Relaxed structures: Ti5Ge3 on CdTe(001)

The contact is strained to fit the semiconductor's face, in one or more orientations, and the learned potential PET-MAD chose the terminations. DFT then relaxed each cell, with the semiconductor's middle held.

A periodic cell with two interfaces (Cd28Ge24Te34Ti45), relaxed in r2SCAN:
131
Lattice="9.2781 0 0 0 9.2781 0 -1.6018 -0.4932 38.3527" pbc="T T T"
Cd 2.32 2.32 0
Cd 6.959 2.32 0
Cd 2.32 6.959 0
Cd 6.959 6.959 0
Te 2.32 0 1.64
Te 6.959 0 1.64
Te 2.32 4.639 1.64
Te 6.959 4.639 1.64
Cd 0 0 3.28
Cd 4.639 0 3.28
Cd 0 4.639 3.28
Cd 4.639 4.639 3.28
Te 0 2.32 4.921
Te 4.639 2.32 4.921
Te 0 6.959 4.921
Te 4.639 6.959 4.921
Cd 2.322 2.174 6.565
Cd 6.963 2.521 6.563
Cd 6.976 6.809 6.571
Cd 2.303 7.107 6.577
Te 7.335 0.033 8.03
Te 1.958 4.618 8.04
Te 2.86 -0.003 8.262
Te 6.432 4.661 8.277
Cd 0.46 0.227 9.562
Cd 8.824 4.651 9.627
Cd 2.699 4.374 10.684
Cd 6.606 9.024 10.654
Te 0.209 7.052 11.35
Te 4.371 1.706 11.358
Te -0.477 2.475 11.675
Te 5.368 5.927 11.731
Ti 4.572 8.362 12.773
Ti 0.853 4.703 12.953
Ti 6.423 1.334 13.129
Ti 3.991 3.819 13.099
Ti 7.288 7.554 13.056
Te 2.344 0.105 13.868
Ge 2.816 5.885 14.22
Ti 0.667 7.337 14.207
Ge 8.42 0.201 14.32
Ti 8.645 2.928 14.517
Ge 8.115 5.515 14.548
Ge 5.998 3.394 14.64
Ti 5.507 6.086 14.55
Ge 2.015 3.198 14.898
Ge 5.763 8.742 14.996
Ti 4.08 1.504 15.449
Ti 3.302 7.684 16.014
Ti 0.888 0.717 16.145
Ti 4.054 4.519 16.119
Ti 7.099 1.497 16.161
Ti 0.845 5.33 16.194
Ti 7.867 7.533 16.214
Ti 7.073 4.532 16.871
Ge -0.207 2.952 17.201
Ge 5.478 6.532 17.197
Ti 5.568 -0.081 17.607
Ge 5.12 2.573 17.6
Ti 2.46 3.025 17.562
Ge 2.934 0.377 17.707
Ge 2.611 5.709 18.026
Ge 8.241 0.036 18.07
Ti 0.993 7.718 18.303
Ti 0.969 1.509 19.129
Ti 0.199 4.632 19.123
Ti 4.838 4.601 19.138
Ti 7.17 6.927 19.123
Ti 4.059 7.698 19.137
Ti 7.142 2.295 19.156
Ti 4.033 1.478 19.994
Ge 6.063 -0.134 20.227
Ge 2.411 3.509 20.198
Ge 2.074 8.799 20.567
Ti -0.553 0.03 20.694
Ti 2.569 6.166 20.654
Ge -0.066 6.667 20.721
Ge 5.262 6.274 21.05
Ge -0.457 2.704 21.07
Ti 7.238 4.682 21.461
Ti 4.17 3.906 22.021
Ti 1.726 1.536 22.128
Ti 6.471 1.618 22.064
Ti 4.089 8.448 22.131
Ti 0.97 4.702 22.162
Ti 7.264 7.711 22.183
Ti 1.056 7.777 23.021
Ge 3.024 6.031 23.287
Ge -0.661 0.491 23.365
Ti -0.567 3.126 23.741
Ge 6.084 3.557 23.718
Ge -0.918 5.809 23.708
Ti 5.683 6.193 23.68
Ti 4.128 1.586 23.764
Ge 2.228 3.267 23.943
Ge 5.81 8.953 23.946
Ti 1.249 1.014 25.046
Ti 3.519 7.75 25.052
Ti 1.19 5.252 25.163
Ti 7.775 7.907 25.17
Ti 4.177 4.44 25.252
Ti 6.574 1.701 25.471
Te 1.005 7.786 26.327
Te 3.765 0.824 26.421
Te 5.592 6.631 26.432
Te -0.176 2.938 26.489
Te 5.532 3.415 27.477
Cd 2.608 4.746 27.708
Cd 7.435 0.063 27.78
Cd 3.005 -0.326 29.129
Cd 7.634 4.171 29.185
Te 7.79 6.766 30.036
Te 2.95 2.213 30.147
Te 3.096 6.394 30.114
Te 7.705 1.609 30.289
Cd 5.265 1.826 31.785
Cd 0.728 6.47 31.79
Cd 5.528 6.468 31.772
Cd 0.783 1.809 31.864
Te 0.718 4.146 33.432
Te 5.357 4.146 33.432
Te 0.718 8.785 33.432
Te 5.357 8.785 33.432
Cd 3.037 4.146 35.072
Cd 7.676 4.146 35.072
Cd 3.037 8.785 35.072
Cd 7.676 8.785 35.072
Te 3.037 1.826 36.713
Te 7.676 1.826 36.713
Te 3.037 6.465 36.713
Te 7.676 6.465 36.713
